Relaxed point defects in MgMoO4 (P2/c)

Each is one defect in a periodic cell, named by the atoms that it adds and removes. Nearby atoms may have rearranged, and its site needn't be the most stable one. Unless it was free, the lattice is the bulk crystal's, which may come from another functional.

Bi in place of one Mg atom (BiMg39Mo40O160, charge +1), loosely relaxed in r2SCAN:
240
Lattice="-14.0689 0 -4.8957 -4.6937 0 14.6495 -9.3813 11.4004 4.8769" pbc="T T T"
Bi -14.07 1.116 -3.675
O -15.496 2.371 -2.615
O -8.229 0.687 -1.972
O -12.832 0.599 -1.811
Mo -11.637 1.799 -1.187
Mg -14.081 4.664 -1.247
O -15.255 0.72 -0.485
O -10.455 0.71 -0.454
O -5.84 0.687 -0.479
O -15.216 6.38 -0.493
O -15.449 3.474 -0.261
O -10.71 3.47 -0.318
O -20.05 9.132 -0.308
O -8.048 2.237 0.289
O -12.734 2.254 0.285
O -17.428 7.931 0.278
O -22.276 10.604 0.387
O -17.63 5.021 0.486
O -12.936 5.001 0.457
Mg -14.071 1.015 1.207
Mg -9.35 1.004 1.248
Mg -4.716 0.99 1.224
Mo -11.741 3.936 1.221
Mo -7.035 3.925 1.22
Mg -18.762 6.707 1.207
Mg -14.075 6.714 1.204
Mo -21.053 9.578 1.21
Mo -16.417 9.623 1.202
Mo -16.424 3.973 1.257
O -10.53 5.009 1.949
O -19.898 10.706 1.944
O -15.213 5.044 1.974
O -5.843 5.011 1.96
O -15.416 2.25 2.133
O -10.709 2.245 2.136
O -20.089 7.93 2.13
O -15.398 7.945 2.138
O -10.698 7.938 2.142
O -6.027 2.233 2.151
O -12.745 3.475 2.723
O -8.054 3.455 2.731
O -22.114 9.141 2.712
O -17.432 9.163 2.721
O -12.735 9.169 2.724
O -17.435 3.483 2.754
O -3.432 3.502 2.755
O -12.926 0.705 2.906
O -8.233 0.684 2.934
O -3.58 0.713 2.935
O -17.618 6.403 2.905
O -12.922 6.402 2.903
O -8.235 6.378 2.906
Mg -18.774 4.723 3.645
Mo -11.711 7.471 3.644
Mo -7.036 7.456 3.647
Mg -14.084 10.393 3.642
Mo -16.416 1.771 3.651
Mo -11.711 1.768 3.652
Mo -7.036 1.771 3.671
Mg -14.058 4.722 3.657
Mg -9.377 4.692 3.651
Mg -4.727 4.732 3.681
Mo -21.12 7.471 3.659
Mo -16.416 7.478 3.651
Mg -23.435 10.327 3.697
Mg -18.748 10.393 3.659
Mo -2.453 1.789 3.773
O -15.209 0.694 4.383
O -10.521 0.686 4.396
O -5.842 0.688 4.418
O -19.909 6.402 4.399
O -15.213 6.404 4.397
O -10.525 6.387 4.393
O -5.833 6.385 4.401
O -15.397 3.483 4.549
O -10.707 3.461 4.572
O -6.03 3.464 4.594
O -10.718 9.141 4.591
O -20.097 9.169 4.578
O -15.4 9.164 4.581
O -17.415 2.249 5.17
O -12.731 2.238 5.159
O -8.056 2.236 5.181
O -3.44 2.247 5.247
O -22.133 7.938 5.16
O -17.433 7.944 5.165
O -12.743 7.93 5.173
O -8.038 7.906 5.163
O -17.62 5.043 5.329
O -12.917 5.011 5.35
O -8.245 5.002 5.358
O -22.314 10.696 5.387
O -17.611 10.705 5.36
O -12.934 10.705 5.358
Mo -16.408 3.973 6.046
Mg -14.021 0.964 6.054
Mg -9.381 0.997 6.099
Mg -4.741 0.964 6.144
Mo -11.718 3.93 6.091
Mo -7.045 3.93 6.108
Mg -18.756 6.714 6.099
Mg -14.07 6.707 6.095
Mg -9.381 6.696 6.099
Mo -21.092 9.627 6.109
Mo -16.416 9.623 6.101
Mo -11.78 9.577 6.092
O -19.896 5.002 6.846
O -15.202 5.021 6.817
O -10.519 5.002 6.84
O -5.846 5.011 6.848
O -24.605 10.71 6.821
O -19.897 10.709 6.846
O -15.216 10.703 6.847
O -10.557 10.605 6.915
O -15.323 2.247 6.951
O -10.706 2.237 7.017
O -6.032 2.238 7.039
O -20.09 7.933 7.016
O -15.404 7.932 7.024
O -10.725 7.906 7.035
O -17.383 3.474 7.564
O -12.733 3.463 7.604
O -8.056 3.461 7.626
O -12.782 9.132 7.61
O -22.115 9.152 7.614
O -17.433 9.154 7.612
O -17.576 0.72 7.789
O -12.92 0.688 7.779
O -8.242 0.685 7.802
O -3.554 0.693 7.815
O -22.308 6.388 7.784
O -17.615 6.38 7.795
O -12.929 6.384 7.797
O -8.238 6.387 7.806
Mo -16.31 1.789 8.427
Mo -11.727 1.771 8.527
Mo -7.051 1.768 8.546
Mg -18.751 4.663 8.55
Mg -14.036 4.732 8.517
Mg -9.386 4.692 8.547
Mo -21.104 7.456 8.533
Mo -16.418 7.463 8.536
Mg -23.447 10.392 8.512
Mg -18.755 10.384 8.544
Mg -14.09 10.385 8.548
Mo -11.727 7.456 8.551
O -15.181 0.713 9.263
O -10.53 0.684 9.264
O -5.837 0.705 9.292
O -19.905 6.37 9.271
O -15.212 6.396 9.285
O -10.527 6.379 9.292
O -15.33 3.502 9.443
O -20.056 3.392 9.546
O -10.708 3.455 9.467
O -6.018 3.476 9.476
O -20.082 9.142 9.46
O -10.726 9.146 9.474
O -24.776 9.167 9.452
O -15.407 9.156 9.472
O -17.332 2.369 9.922
O -12.735 2.232 10.047
O -22.117 7.922 10.045
O -17.436 7.934 10.05
O -8.054 2.245 10.062
O -12.747 7.933 10.062
O -22.331 5.009 10.205
O -17.584 5.031 10.237
O -12.92 5.011 10.238
O -8.234 5.008 10.25
O -22.3 10.69 10.21
O -17.621 10.7 10.244
O -12.939 10.709 10.24
Mg -9.413 1.004 10.95
Mo -16.367 3.954 10.947
Mg -14.046 0.99 10.975
Mg -4.691 1.015 10.991
Mo -11.728 3.925 10.978
Mo -7.022 3.936 10.977
Mo -21.159 3.954 11.005
Mg -23.458 6.705 10.969
Mg -18.763 6.707 10.976
Mg -14.067 6.705 10.983
Mg -9.39 6.704 10.989
Mo -21.1 9.616 10.968
Mo -16.426 9.616 10.984
Mo -11.742 9.627 10.988
O -19.941 5.032 11.715
O -15.193 5.01 11.746
O -10.529 5.007 11.722
O -24.587 10.709 11.712
O -19.905 10.701 11.708
O -15.226 10.691 11.741
O -15.397 2.221 11.889
O -10.714 2.238 11.909
O -6.029 2.254 11.913
O -24.778 7.933 11.89
O -20.089 7.934 11.902
O -15.409 7.923 11.906
O -10.715 7.943 11.912
O -17.467 3.394 12.407
O -12.745 3.459 12.493
O -8.052 3.469 12.516
O -17.444 9.142 12.492
O -22.118 9.156 12.48
O -12.75 9.166 12.5
O -8.309 0.71 12.651
O -22.313 6.396 12.667
O -17.62 6.37 12.68
O -12.927 6.394 12.682
Mo -11.728 1.769 13.424
Mo -7.126 1.799 13.384
Mg -14.05 4.704 13.434
Mg -9.407 4.705 13.413
Mo -21.107 7.463 13.415
Mo -16.421 7.456 13.418
Mo -11.728 7.472 13.424
Mg -23.436 10.385 13.403
Mg -18.771 10.384 13.408
Mg -14.079 10.392 13.44
O -5.932 0.597 14.006
O -15.217 6.388 14.168
O -10.528 6.394 14.165
O -20.093 9.154 14.34
O -15.41 9.152 14.338
O -10.711 3.46 14.355
O -17.435 7.933 14.936
O -12.741 7.942 14.935
O -8.057 2.219 14.959
O -12.928 5.006 15.125
O -22.31 10.702 15.105
O -17.63 10.708 15.105
O -12.921 10.71 15.131
Mo -16.434 9.626 15.843
Mg -14.066 6.703 15.858
Mo -11.715 9.627 15.86
O -19.915 10.705 16.591
O -15.211 10.695 16.563
O -12.731 9.146 17.373
Mg -14.091 10.326 18.253

Bi in place of one Mg atom (BiMg39Mo40O160, charge +2, atomic moments summing to 0.9 μB), relaxed in r2SCAN:
240
Lattice="-14.0689 0 -4.8957 -4.6937 0 14.6495 -9.3813 11.4004 4.8769" pbc="T T T"
Bi -14.069 1.06 -3.675
O -15.445 2.343 -2.673
O -8.234 0.695 -1.968
O -12.871 0.641 -1.859
Mo -11.63 1.827 -1.174
Mg -14.088 4.696 -1.235
O -15.257 0.729 -0.494
O -10.48 0.706 -0.455
O -5.835 0.695 -0.487
O -15.217 6.395 -0.49
O -15.447 3.475 -0.273
O -10.719 3.466 -0.327
O -20.063 9.16 -0.306
O -8.049 2.243 0.287
O -12.739 2.259 0.288
O -17.432 7.942 0.275
O -22.293 10.655 0.403
O -17.622 5.016 0.48
O -12.934 5.012 0.459
Mg -14.071 1.016 1.209
Mg -4.724 1.001 1.217
Mo -11.756 3.943 1.235
Mo -7.033 3.933 1.219
Mg -18.763 6.716 1.204
Mg -14.074 6.737 1.205
Mo -21.048 9.583 1.218
Mo -16.417 9.634 1.2
Mg -9.349 1.012 1.253
Mo -16.409 3.981 1.258
O -10.531 5.01 1.942
O -5.833 5.013 1.96
O -15.207 5.06 1.97
O -19.904 10.715 1.951
O -15.417 2.26 2.125
O -10.715 2.255 2.134
O -10.693 7.946 2.143
O -20.095 7.952 2.12
O -15.398 7.959 2.138
O -6.021 2.244 2.152
O -17.429 3.495 2.748
O -12.755 3.49 2.726
O -8.052 3.462 2.729
O -3.371 3.48 2.748
O -22.119 9.158 2.711
O -17.433 9.172 2.717
O -12.733 9.177 2.724
O -12.926 0.716 2.907
O -8.23 0.694 2.935
O -3.566 0.721 2.919
O -17.617 6.414 2.901
O -12.922 6.416 2.909
O -8.24 6.381 2.905
Mo -16.416 1.781 3.65
Mg -18.769 4.741 3.633
Mo -16.416 7.489 3.65
Mo -11.704 7.482 3.637
Mo -7.044 7.463 3.641
Mg -14.094 10.394 3.635
Mo -11.71 1.774 3.658
Mo -7.034 1.78 3.671
Mg -14.062 4.741 3.667
Mg -9.376 4.694 3.651
Mg -4.708 4.729 3.67
Mo -21.128 7.482 3.663
Mg -23.44 10.337 3.7
Mg -18.739 10.394 3.664
Mo -2.461 1.797 3.778
O -15.21 0.705 4.379
O -10.52 0.692 4.396
O -5.837 0.695 4.413
O -19.909 6.416 4.391
O -15.214 6.415 4.399
O -10.526 6.397 4.394
O -5.835 6.402 4.399
O -15.403 3.495 4.551
O -10.713 3.47 4.571
O -6.024 3.474 4.59
O -20.099 9.178 4.575
O -15.399 9.173 4.582
O -10.713 9.158 4.588
O -12.733 2.246 5.16
O -8.052 2.247 5.18
O -3.442 2.235 5.238
O -17.414 2.259 5.175
O -22.139 7.946 5.157
O -8.046 7.932 5.157
O -17.434 7.958 5.161
O -12.736 7.952 5.18
O -17.625 5.059 5.33
O -12.929 10.715 5.349
O -12.921 5.023 5.354
O -8.242 5.011 5.358
O -22.309 10.711 5.375
O -17.612 10.718 5.363
Mg -14.011 0.958 6.048
Mo -16.423 3.981 6.042
Mg -9.381 1.007 6.098
Mg -4.752 0.958 6.147
Mo -11.722 3.939 6.093
Mo -7.041 3.939 6.102
Mg -18.758 6.737 6.095
Mg -14.069 6.716 6.096
Mg -9.381 6.709 6.098
Mo -21.091 9.64 6.108
Mo -16.416 9.634 6.1
Mo -11.785 9.582 6.081
O -19.898 5.013 6.841
O -15.21 5.017 6.82
O -10.521 5.012 6.838
O -5.843 5.024 6.842
O -24.605 10.722 6.814
O -19.897 10.721 6.846
O -15.212 10.713 6.843
O -10.539 10.656 6.896
O -15.321 2.236 6.957
O -10.71 2.247 7.016
O -6.029 2.247 7.035
O -20.096 7.947 7.01
O -15.399 7.942 7.025
O -10.717 7.932 7.038
O -17.386 3.474 7.573
O -12.739 3.474 7.606
O -8.05 3.47 7.625
O -22.119 9.164 7.607
O -17.43 9.163 7.609
O -12.769 9.16 7.606
O -17.574 0.728 7.794
O -12.926 0.695 7.782
O -8.243 0.691 7.799
O -3.553 0.705 7.816
O -22.308 6.393 7.782
O -17.615 6.394 7.79
O -12.927 6.402 7.797
O -8.236 6.397 7.801
Mo -16.302 1.796 8.418
Mo -11.729 1.78 8.525
Mo -7.052 1.774 8.537
Mg -18.744 4.696 8.535
Mg -14.055 4.729 8.525
Mg -9.387 4.694 8.544
Mo -21.108 7.467 8.53
Mo -16.414 7.473 8.536
Mg -23.448 10.398 8.508
Mg -18.753 10.39 8.545
Mg -14.098 10.39 8.549
Mo -11.718 7.462 8.554
O -15.196 0.721 9.276
O -10.532 0.694 9.26
O -5.837 0.717 9.288
O -19.905 6.386 9.267
O -15.215 6.396 9.282
O -10.523 6.382 9.29
O -15.392 3.481 9.447
O -24.776 9.175 9.45
O -20.06 3.435 9.516
O -10.711 3.463 9.466
O -6.008 3.491 9.469
O -20.083 9.151 9.459
O -15.405 9.16 9.472
O -10.727 9.155 9.472
O -12.742 2.243 10.043
O -17.387 2.342 9.973
O -22.119 7.93 10.041
O -17.434 7.945 10.048
O -8.047 2.255 10.061
O -12.745 7.941 10.058
O -22.325 5.014 10.21
O -17.598 5.045 10.236
O -12.93 5.012 10.236
O -22.303 10.697 10.208
O -17.618 10.71 10.244
O -12.94 10.715 10.236
O -8.233 5.01 10.253
Mg -9.414 1.012 10.943
Mg -14.039 1.001 10.978
Mg -4.692 1.016 10.987
Mo -11.73 3.933 10.976
Mo -7.008 3.943 10.961
Mo -21.125 3.972 10.976
Mo -16.4 3.971 10.973
Mg -23.459 6.715 10.971
Mg -18.763 6.731 10.975
Mg -14.066 6.715 10.979
Mg -9.392 6.709 10.992
Mo -21.1 9.624 10.966
Mo -16.426 9.624 10.983
Mo -11.745 9.634 10.989
O -19.928 5.046 11.714
O -15.201 5.015 11.74
O -10.531 5.012 11.721
O -24.586 10.715 11.714
O -19.908 10.71 11.705
O -15.223 10.698 11.741
O -15.403 2.23 11.902
O -10.713 2.244 11.908
O -6.024 2.259 11.908
O -24.78 7.942 11.891
O -20.091 7.945 11.901
O -15.407 7.93 11.908
O -10.716 7.951 11.912
O -17.466 3.434 12.433
O -12.747 3.464 12.491
O -8.044 3.465 12.523
O -22.121 9.16 12.477
O -17.443 9.151 12.491
O -12.75 9.175 12.5
O -8.282 0.705 12.65
O -22.31 6.395 12.667
O -17.62 6.385 12.683
O -12.928 6.399 12.68
Mo -11.728 1.778 13.422
Mo -7.133 1.827 13.369
Mg -14.049 4.713 13.433
Mg -9.407 4.713 13.412
Mo -21.111 7.473 13.413
Mo -16.417 7.467 13.419
Mo -11.728 7.475 13.422
Mg -23.428 10.391 13.4
Mg -18.773 10.39 13.405
Mg -14.078 10.398 13.441
O -5.891 0.642 14.055
O -15.217 6.393 14.167
O -10.528 6.4 14.165
O -20.095 9.164 14.34
O -15.407 9.164 14.342
O -10.71 3.464 14.354
O -8.053 2.229 14.943
O -17.429 7.946 14.939
O -12.74 7.95 14.933
O -12.926 5.012 15.124
O -22.314 10.713 15.107
O -17.629 10.72 15.103
O -12.921 10.721 15.135
Mo -16.434 9.64 15.841
Mg -14.064 6.71 15.852
Mo -11.712 9.634 15.856
O -19.915 10.719 16.586
O -15.217 10.712 16.574
O -12.73 9.155 17.373
Mg -14.086 10.337 18.248

Bi in place of one Mg atom (BiMg15Mo16O64, charge +3), loosely relaxed in HSE06:
96
Lattice="9.3801 -5.7002 0.0075 -9.3801 -5.7002 -0.0075 0.0024 -5.7002 -9.7688" pbc="T T T"
O -3.346 -14.866 -9.504
O 1.296 -14.827 -9.475
O -3.35 -9.129 -9.465
O 1.346 -9.147 -9.507
O -3.532 -12.097 -9.291
O 1.159 -12.074 -9.277
O 5.845 -12.111 -9.27
O 1.141 -6.389 -9.309
Bi 0.007 -16.109 -8.551
Mo -2.319 -13.132 -8.574
Mg -4.667 -10.379 -8.553
Mo -2.397 -7.526 -8.571
Mo 2.324 -13.134 -8.525
Mg 4.673 -10.379 -8.545
Mg 0.003 -10.339 -8.549
Mo 2.402 -7.526 -8.528
O -5.838 -12.113 -7.83
O -1.153 -12.075 -7.822
O 3.537 -12.098 -7.808
O -1.135 -6.388 -7.792
O -1.292 -14.829 -7.625
O -6.029 -9.166 -7.603
O -1.341 -9.146 -7.591
O 3.354 -9.13 -7.632
O 1.318 -13.637 -7.061
O -3.358 -7.938 -7.053
O 1.341 -7.948 -7.064
O 6.094 -7.968 -7.042
O -3.53 -10.713 -6.844
O 1.167 -10.685 -6.834
O 5.844 -10.671 -6.836
O 1.144 -5.008 -6.815
Mg -0.021 -12.419 -6.094
Mo -2.341 -9.655 -6.102
Mo -6.943 -9.56 -6.064
Mo 2.341 -9.623 -6.094
Mg 0.01 -6.764 -6.085
Mg -4.694 -6.726 -6.108
Mg 4.729 -6.732 -6.107
Mo 6.941 -9.603 -5.997
O -5.836 -10.707 -5.382
O -1.148 -10.705 -5.366
O 3.541 -10.693 -5.389
O -1.195 -4.968 -5.385
O -6.031 -7.976 -5.21
O -1.33 -7.947 -5.165
O 3.342 -7.916 -5.194
O 8.008 -7.948 -5.137
O -3.344 -9.176 -4.605
O 1.347 -9.151 -4.601
O 5.97 -9.194 -4.551
O -8.037 -9.147 -4.612
O 1.167 -12.111 -4.39
O -3.536 -6.437 -4.393
O 1.149 -6.368 -4.409
O 5.848 -6.416 -4.381
Mg 4.691 -10.492 -3.66
Mg -4.689 -10.397 -3.669
Mg 0.002 -10.365 -3.654
Mo -2.315 -7.491 -3.689
Mo 2.336 -7.443 -3.706
Mg 0.001 -4.665 -3.676
Mo -7.063 -7.492 -3.649
Mo 7.047 -7.442 -3.617
O -1.146 -12.068 -2.921
O -5.841 -6.438 -2.945
O -1.164 -6.411 -2.941
O 3.535 -6.417 -2.942
O 3.413 -9.194 -2.769
O -6.034 -9.176 -2.732
O -1.341 -9.147 -2.725
O -1.344 -3.45 -2.727
O 1.374 -7.948 -2.186
O 1.332 -2.247 -2.165
O -3.346 -7.974 -2.127
O 6.041 -7.916 -2.129
O 1.15 -5.005 -1.962
O 1.197 -10.668 -1.944
O -3.538 -4.992 -1.938
O 5.838 -5.006 -1.947
Mo -2.435 -9.56 -1.274
Mo 2.441 -9.604 -1.323
Mg -4.684 -6.725 -1.229
Mg 0.024 -6.719 -1.235
Mg 4.653 -6.732 -1.215
Mo 2.344 -3.954 -1.227
Mo -2.338 -3.922 -1.234
Mg -0.008 -1.064 -1.245
O -1.142 -10.708 -0.514
O -5.842 -4.972 -0.492
O -1.165 -4.985 -0.494
O 3.532 -5.014 -0.484
O 3.289 -7.968 -0.279
O -1.315 -7.937 -0.268
O -1.338 -2.248 -0.266
O 3.361 -2.239 -0.277

Bi in place of one Mg atom (BiMg15Mo16O64, charge +2, atomic moments summing to 0.9 μB), loosely relaxed in HSE06:
96
Lattice="9.3801 -5.7002 0.0075 -9.3801 -5.7002 -0.0075 0.0024 -5.7002 -9.7688" pbc="T T T"
O -3.342 -14.868 -9.491
O 1.365 -14.768 -9.546
O -3.343 -9.152 -9.472
O 1.353 -9.168 -9.506
O -3.541 -12.097 -9.304
O 1.177 -12.073 -9.28
O 5.852 -12.105 -9.267
O 1.166 -6.444 -9.332
Bi 0.004 -16.03 -8.551
Mo -2.349 -13.134 -8.552
Mo 2.36 -13.135 -8.551
Mg -4.671 -10.386 -8.557
Mg 0.006 -10.356 -8.551
Mo -2.384 -7.523 -8.563
Mg 4.683 -10.386 -8.547
Mo 2.393 -7.523 -8.543
O -5.841 -12.107 -7.838
O -1.166 -12.072 -7.824
O 3.552 -12.098 -7.799
O -1.153 -6.447 -7.773
O -1.353 -14.766 -7.559
O -6.027 -9.168 -7.62
O -1.342 -9.167 -7.596
O 3.354 -9.153 -7.631
O 1.313 -13.669 -7.097
O -3.368 -7.957 -7.053
O 1.345 -7.956 -7.066
O 6.035 -7.932 -7.036
O -3.531 -10.712 -6.847
O 1.164 -10.701 -6.834
O 5.835 -10.668 -6.829
O 1.197 -5.039 -6.749
Mg -0.015 -12.428 -6.106
Mo -6.948 -9.577 -6.073
Mo -2.344 -9.65 -6.105
Mo 2.34 -9.627 -6.104
Mg 0.018 -6.766 -6.084
Mg -4.682 -6.724 -6.104
Mg 4.703 -6.702 -6.101
Mo 6.946 -9.602 -6.003
O -5.804 -10.688 -5.374
O -1.151 -10.704 -5.368
O 3.539 -10.69 -5.382
O -1.19 -4.967 -5.386
O -6.027 -7.956 -5.202
O -1.328 -7.943 -5.164
O 3.342 -7.915 -5.201
O 8.008 -7.944 -5.135
O -3.343 -9.164 -4.606
O -8.033 -9.136 -4.614
O 1.346 -9.15 -4.607
O 5.973 -9.169 -4.547
O 1.161 -12.108 -4.397
O -3.527 -6.42 -4.399
O 1.148 -6.371 -4.403
O 5.847 -6.403 -4.38
Mg 4.694 -10.475 -3.663
Mg -4.686 -10.378 -3.671
Mg -0.001 -10.361 -3.658
Mo -7.057 -7.483 -3.66
Mo -2.315 -7.483 -3.682
Mo 2.347 -7.439 -3.706
Mg 0.01 -4.663 -3.676
Mo 7.042 -7.437 -3.621
O -1.139 -12.07 -2.933
O -5.843 -6.42 -2.944
O -1.152 -6.406 -2.939
O 3.542 -6.404 -2.948
O 3.416 -9.168 -2.779
O -6.029 -9.165 -2.735
O -1.339 -9.134 -2.728
O -1.337 -3.449 -2.728
O 1.38 -7.944 -2.192
O 1.337 -2.244 -2.17
O -3.344 -7.955 -2.139
O 6.048 -7.914 -2.126
O 1.16 -5.003 -1.965
O 5.813 -4.986 -1.959
O 1.198 -10.667 -1.949
O -3.531 -4.989 -1.95
Mo -2.422 -9.577 -1.268
Mo 2.442 -9.603 -1.324
Mg -4.69 -6.723 -1.238
Mg 0.023 -6.729 -1.229
Mg 4.685 -6.703 -1.226
Mo -2.33 -3.926 -1.231
Mo 2.352 -3.95 -1.227
Mg -0.008 -1.064 -1.25
O -1.188 -10.739 -0.585
O -5.827 -4.97 -0.506
O -1.155 -5 -0.499
O 3.539 -5.015 -0.487
O 3.354 -7.933 -0.29
O -1.336 -2.256 -0.269
O 3.378 -2.259 -0.281
O -1.304 -7.968 -0.238

Bi in place of one Mg atom (BiMg15Mo16O64, charge +1), loosely relaxed in HSE06:
96
Lattice="9.3801 -5.7002 0.0075 -9.3801 -5.7002 -0.0075 0.0024 -5.7002 -9.7688" pbc="T T T"
O 1.429 -14.726 -9.602
O -3.339 -14.867 -9.475
O -3.335 -9.17 -9.473
O 1.357 -9.191 -9.507
O 1.187 -6.502 -9.358
O -3.545 -12.099 -9.317
O 1.193 -12.079 -9.281
O 5.862 -12.097 -9.263
Bi 0.006 -15.97 -8.555
Mo 2.4 -13.144 -8.581
Mg -4.677 -10.387 -8.561
Mg 0.007 -10.381 -8.552
Mo -2.38 -7.526 -8.555
Mo 2.395 -7.525 -8.552
Mo -2.385 -13.144 -8.523
Mg 4.692 -10.387 -8.543
O -5.847 -12.097 -7.844
O -1.178 -12.078 -7.825
O 3.562 -12.098 -7.79
O -1.171 -6.502 -7.751
O -6.024 -9.165 -7.635
O -1.342 -9.191 -7.596
O 3.349 -9.171 -7.63
O -1.408 -14.722 -7.494
O 1.314 -13.698 -7.119
O -3.38 -7.971 -7.052
O 1.347 -7.967 -7.065
O 5.97 -7.893 -7.034
O -3.536 -10.707 -6.845
O 1.159 -10.716 -6.833
O 5.827 -10.659 -6.818
O 1.243 -5.071 -6.691
Mg -0.006 -12.447 -6.12
Mo -6.963 -9.583 -6.082
Mo -2.343 -9.649 -6.106
Mo 2.332 -9.629 -6.108
Mg 0.026 -6.774 -6.081
Mg -4.674 -6.714 -6.103
Mg 4.676 -6.667 -6.094
Mo 6.961 -9.594 -6.004
O -5.783 -10.661 -5.367
O -1.154 -10.706 -5.367
O 3.535 -10.68 -5.375
O -1.187 -4.967 -5.372
O -6.022 -7.933 -5.189
O -1.329 -7.944 -5.166
O 3.34 -7.908 -5.205
O 8.007 -7.933 -5.133
O -3.339 -9.151 -4.602
O -8.035 -9.128 -4.615
O 1.338 -9.147 -4.614
O 5.977 -9.143 -4.537
O 1.158 -12.107 -4.402
O -3.524 -6.401 -4.403
O 1.146 -6.379 -4.391
O 5.844 -6.384 -4.376
Mg -4.684 -10.351 -3.673
Mg -0.002 -10.366 -3.664
Mg 4.696 -10.447 -3.664
Mo -7.047 -7.472 -3.665
Mo -2.321 -7.471 -3.679
Mo 2.362 -7.436 -3.702
Mg 0.014 -4.665 -3.672
Mo 7.029 -7.435 -3.629
O 3.547 -6.385 -2.953
O -1.135 -12.079 -2.946
O -5.844 -6.402 -2.942
O -1.145 -6.407 -2.935
O 3.415 -9.143 -2.791
O -6.029 -9.152 -2.742
O -1.333 -9.126 -2.73
O -1.327 -3.446 -2.72
O -3.346 -7.932 -2.153
O 1.385 -7.934 -2.194
O 1.341 -2.245 -2.171
O 6.053 -7.908 -2.124
O 1.198 -10.665 -1.961
O -3.523 -4.979 -1.961
O 1.167 -5.005 -1.968
O 5.792 -4.959 -1.97
Mo -2.407 -9.583 -1.264
Mo 2.435 -9.596 -1.321
Mg -0.014 -1.074 -1.258
Mg -4.695 -6.714 -1.241
Mg 0.017 -6.746 -1.216
Mg 4.715 -6.666 -1.235
Mo -2.32 -3.93 -1.225
Mo 2.355 -3.945 -1.23
O -1.234 -10.775 -0.651
O -5.812 -4.962 -0.518
O -1.148 -5.017 -0.502
O 3.547 -5.006 -0.491
O 3.423 -7.892 -0.295
O -1.334 -2.268 -0.272
O 3.393 -2.272 -0.284
O -1.298 -8.003 -0.215

Bi in place of one Mg atom (BiMg15Mo16O64, atomic moments summing to 0.9 μB), loosely relaxed in HSE06:
96
Lattice="9.3801 -5.7002 0.0075 -9.3801 -5.7002 -0.0075 0.0024 -5.7002 -9.7688" pbc="T T T"
O 1.421 -14.713 -9.654
O -3.34 -14.874 -9.463
O -3.326 -9.172 -9.473
O 1.355 -9.199 -9.496
O 1.188 -6.511 -9.36
O -3.551 -12.099 -9.326
O 1.214 -12.123 -9.26
O 5.873 -12.096 -9.272
Mo 2.462 -13.189 -8.563
Mg -4.704 -10.353 -8.571
Mg 0.026 -10.416 -8.554
Mo -2.374 -7.52 -8.556
Bi 0.074 -15.957 -8.475
Mo -2.403 -13.153 -8.531
Mg 4.692 -10.381 -8.534
Mo 2.393 -7.529 -8.549
O -5.85 -12.099 -7.857
O -1.186 -12.097 -7.828
O 3.589 -12.079 -7.79
O -1.171 -6.503 -7.751
O -6.039 -9.138 -7.735
O -1.321 -9.193 -7.605
O 3.35 -9.173 -7.627
O -1.415 -14.725 -7.468
O 1.312 -13.706 -7.115
O -3.371 -7.969 -7.055
O 1.348 -7.978 -7.06
O 5.95 -7.887 -7.043
O -3.513 -10.7 -6.872
O 1.16 -10.723 -6.834
O 5.824 -10.659 -6.812
O 1.158 -5.091 -6.684
Mg -0.003 -12.48 -6.127
Mo -2.33 -9.647 -6.121
Mo 2.329 -9.637 -6.111
Mg 0.064 -6.751 -6.083
Mg -4.678 -6.73 -6.1
Mg 4.661 -6.643 -6.101
Mo 6.953 -9.595 -5.991
Mo -6.952 -9.535 -6.023
O -5.738 -10.678 -5.421
O -1.15 -10.707 -5.373
O 3.532 -10.68 -5.368
O -1.225 -4.967 -5.326
O -6.025 -7.919 -5.154
O -1.314 -7.93 -5.169
O 3.343 -7.908 -5.212
O 7.994 -7.931 -5.132
O -8.082 -9.091 -4.557
O -3.327 -9.147 -4.619
O 1.336 -9.143 -4.623
O 5.959 -9.131 -4.526
O 1.136 -12.086 -4.401
O -3.523 -6.406 -4.401
O 1.157 -6.374 -4.375
O 5.848 -6.374 -4.383
Mg 4.691 -10.457 -3.66
Mg 0 -10.364 -3.671
Mg -4.7 -10.32 -3.702
Mo -7.087 -7.468 -3.652
Mo -2.31 -7.472 -3.679
Mo 2.378 -7.432 -3.706
Mg 0.02 -4.658 -3.662
Mo 7.014 -7.432 -3.625
O 3.556 -6.374 -2.959
O -1.139 -12.089 -2.946
O -5.852 -6.411 -2.938
O -1.141 -6.417 -2.914
O 3.419 -9.138 -2.809
O -6.038 -9.152 -2.724
O -1.333 -9.132 -2.745
O -1.327 -3.449 -2.713
O -3.348 -7.932 -2.166
O 1.39 -7.931 -2.208
O 6.047 -7.906 -2.122
O 1.332 -2.236 -2.139
O 1.196 -10.664 -1.983
O -3.519 -4.977 -1.961
O 1.165 -5.01 -1.956
O 5.781 -4.943 -1.98
Mo -2.394 -9.587 -1.258
Mo 2.429 -9.594 -1.337
Mg -4.704 -6.731 -1.252
Mg 0.044 -6.777 -1.185
Mg 4.72 -6.65 -1.245
Mo 2.359 -3.953 -1.219
Mo -2.312 -3.937 -1.221
Mg -0.028 -1.067 -1.243
O -1.256 -10.783 -0.685
O -5.82 -4.967 -0.535
O -1.144 -5.022 -0.492
O 3.552 -5.009 -0.483
O 3.447 -7.897 -0.324
O -1.331 -2.27 -0.279
O 3.395 -2.28 -0.279
O -1.317 -8 -0.23
